Relaxed structures: Pm-3n Nb3Sn(100) on Im-3m K(100)

1 cell of Nb3Sn(100) on 1 of K(100), with [001] along [001]; the film is strained by +0.2% and +0.2% in the plane and −0.1% along its normal. The learned potential PET-MAD placed the film on the substrate, for up to three pairs of terminations. DFT then relaxed up to 6 Å on each side of the interface, with the rest of the substrate held and the rest of the film rigid, and the same atoms of each slab alone.

The interface (5 K, 15 Nb and 5 Sn atoms), relaxed in r2SCAN+rVV10:
25
Lattice="5.304 0 0 0 5.304 0 0 0 38.4" pbc="T T F"
K 0.001 5.303 7.303
K 2.653 2.647 9.952
K 0 0 12.6
K 2.631 2.744 15.718
K 5.275 0.118 17.032
Sn 2.622 0.134 19.307
Nb 1.257 2.787 19.548
Nb 3.985 2.787 19.552
Nb 5.274 0.151 20.643
Nb 2.621 1.47 21.998
Nb 2.623 4.144 22.016
Sn 5.274 2.808 22.1
Nb 5.273 0.157 23.352
Sn 2.621 0.165 24.674
Nb 1.299 2.813 24.673
Nb 3.947 2.818 24.673
Nb 5.272 0.164 25.995
Sn 5.274 2.815 27.244
Nb 2.619 1.495 27.361
Nb 2.62 4.14 27.363
Nb 5.272 0.165 28.684
Nb 1.218 2.823 29.855
Nb 4.023 2.821 29.853
Sn 2.619 0.169 30.135
Nb 5.271 0.169 31.117

The slab of Im-3m K(100) alone (5 K atoms), relaxed in r2SCAN+rVV10:
5
Lattice="5.304 0 0 0 5.304 0 0 0 24" pbc="T T F"
K 0.001 5.303 6.662
K 2.653 2.647 9.311
K 0 0 11.96
K 2.652 2.659 14.589
K 0.016 0.009 17.338

The strained slab of Pm-3n Nb3Sn(100) alone (15 Nb and 5 Sn atoms), relaxed in r2SCAN+rVV10:
20
Lattice="5.304 0 0 0 5.304 0 0 0 25.6" pbc="T T F"
Sn 2.622 0.166 6.873
Nb 1.255 2.818 7.164
Nb 3.985 2.818 7.171
Nb 5.275 0.168 8.204
Nb 2.623 1.49 9.6
Nb 2.624 4.151 9.602
Sn 5.276 2.821 9.708
Nb 5.275 0.169 10.951
Sn 2.622 0.17 12.268
Nb 1.3 2.819 12.267
Nb 3.948 2.824 12.267
Nb 5.273 0.17 13.589
Sn 5.275 2.821 14.837
Nb 2.62 1.501 14.955
Nb 2.622 4.146 14.956
Nb 5.273 0.171 16.278
Nb 1.219 2.829 17.448
Nb 4.025 2.827 17.447
Sn 2.62 0.175 17.729
Nb 5.272 0.174 18.71

The interface (5 K, 15 Nb and 5 Sn atoms), relaxed in r2SCAN+rVV10:
25
Lattice="5.304 0 0 0 5.304 0 0 0 38.4" pbc="T T F"
K 0.001 5.303 7.296
K 2.653 2.647 9.945
K 0 0 12.593
K 2.663 2.668 15.262
K 0.067 0.009 17.332
Nb 2.846 2.583 19.297
Sn 2.994 5.233 20.386
Nb 0.342 1.291 20.608
Nb 0.333 3.855 20.585
Nb 2.979 2.58 21.735
Nb 1.645 5.234 23.087
Nb 4.307 5.234 23.105
Sn 0.325 2.583 23.185
Nb 2.976 2.576 24.481
Nb 0.321 1.251 25.764
Nb 0.32 3.907 25.764
Sn 2.973 5.229 25.763
Nb 2.975 2.578 27.094
Sn 0.323 2.576 28.302
Nb 1.64 5.231 28.448
Nb 4.306 5.228 28.449
Nb 2.976 2.578 29.818
Nb 0.319 1.328 30.839
Nb 0.32 3.832 30.837
Sn 2.975 5.229 31.143

The strained slab of Pm-3n Nb3Sn(100) alone (15 Nb and 5 Sn atoms), relaxed in r2SCAN+rVV10:
20
Lattice="5.304 0 0 0 5.304 0 0 0 25.6" pbc="T T F"
Nb 2.944 2.579 6.883
Sn 2.976 5.232 7.925
Nb 0.323 1.301 8.156
Nb 0.323 3.86 8.153
Nb 2.974 2.581 9.312
Sn 0.322 2.581 10.746
Nb 1.647 5.233 10.654
Nb 4.302 5.233 10.657
Nb 2.974 2.581 12.035
Nb 0.324 1.254 13.328
Nb 0.323 3.91 13.328
Sn 2.976 5.233 13.327
Nb 2.978 2.581 14.658
Sn 0.326 2.579 15.866
Nb 1.643 5.234 16.012
Nb 4.309 5.231 16.013
Nb 2.978 2.581 17.382
Nb 0.322 1.332 18.403
Nb 0.323 3.835 18.401
Sn 2.978 5.232 18.707
